Relaxed point defects in Sn5Ni5K9O19 (P1)

Each is one defect in a periodic cell, named by the atoms that it adds and removes. Nearby atoms may have rearranged, and its site needn't be the most stable one. Unless it was free, the lattice is the bulk crystal's, which may come from another functional.

One Sn vacancy (K18Ni10O38Sn9), relaxed in r2SCAN+U:
75
Lattice="0.4802 0.4948 10.0026 10.0464 -0.027 -0.0374 20.5847 9.9966 -0.074" pbc="T T T"
Ni 30.606 9.964 -0.101
O 14.494 3.781 0.122
O 9.534 1.812 0.315
K 11.808 3.038 0.31
Sn 14.103 5.851 0.463
O 28.734 9.567 0.471
K 26.155 8.685 0.665
O 23.608 7.86 0.923
Sn 7.56 1.572 0.966
O 12.111 5.554 1.141
O 17.043 3.516 1.416
O 5.546 1.211 1.634
Sn 21.594 7.499 1.591
K 2.998 0.386 1.892
O 21.004 9.5 2.012
Sn 15.051 3.219 2.094
K 17.345 6.032 2.247
O 19.619 7.259 2.242
O 14.66 5.288 2.434
Ni 19.132 9.103 2.584
O 13.116 2.871 2.686
K 10.58 2.104 2.806
O 8.068 0.967 2.923
Ni 12.546 4.927 3.169
O 27.286 8.643 3.157
K 24.704 7.779 3.319
O 22.134 6.98 3.512
Ni 6.038 0.694 3.66
K 8.14 3.659 3.802
O 10.593 4.565 3.813
O 5.567 2.733 4.052
Ni 20.149 6.564 4.173
O 4.064 0.295 4.373
K 22.025 9.471 4.418
Ni 13.592 2.341 4.676
O 19.582 8.574 4.686
O 18.066 6.126 4.841
K 15.494 5.214 4.94
O 13.044 4.369 5.165
Sn 17.646 8.163 5.187
K 8.976 1.087 5.419
O 11.529 1.961 5.366
O 27.12 10.134 5.628
Sn 11.092 4.013 5.72
O 25.67 7.78 5.763
K 23.103 6.874 5.998
O 20.569 5.953 6.237
Sn 25.109 9.781 6.243
O 9.064 3.612 6.322
K 6.531 2.691 6.561
O 3.963 1.784 6.797
Sn 18.542 5.552 6.839
O 23.099 9.428 6.858
K 20.658 8.478 7.14
O 18.105 7.604 7.193
Sn 11.988 1.401 7.372
O 16.59 5.195 7.394
K 14.14 4.351 7.619
O 11.568 3.438 7.718
O 10.052 0.991 7.873
Ni 16.043 7.224 7.883
K 28.193 10.09 8.068
O 25.57 9.27 8.187
Ni 9.485 3 8.386
O 14.02 6.858 8.544
O 19.041 5 8.747
K 21.494 5.906 8.757
Ni 23.595 8.87 8.899
O 7.5 2.585 9.047
K 4.93 1.786 9.241
O 2.347 0.922 9.403
Ni 17.089 4.638 9.391
O 21.566 8.597 9.636
K 19.054 7.46 9.753
O 16.518 6.694 9.873
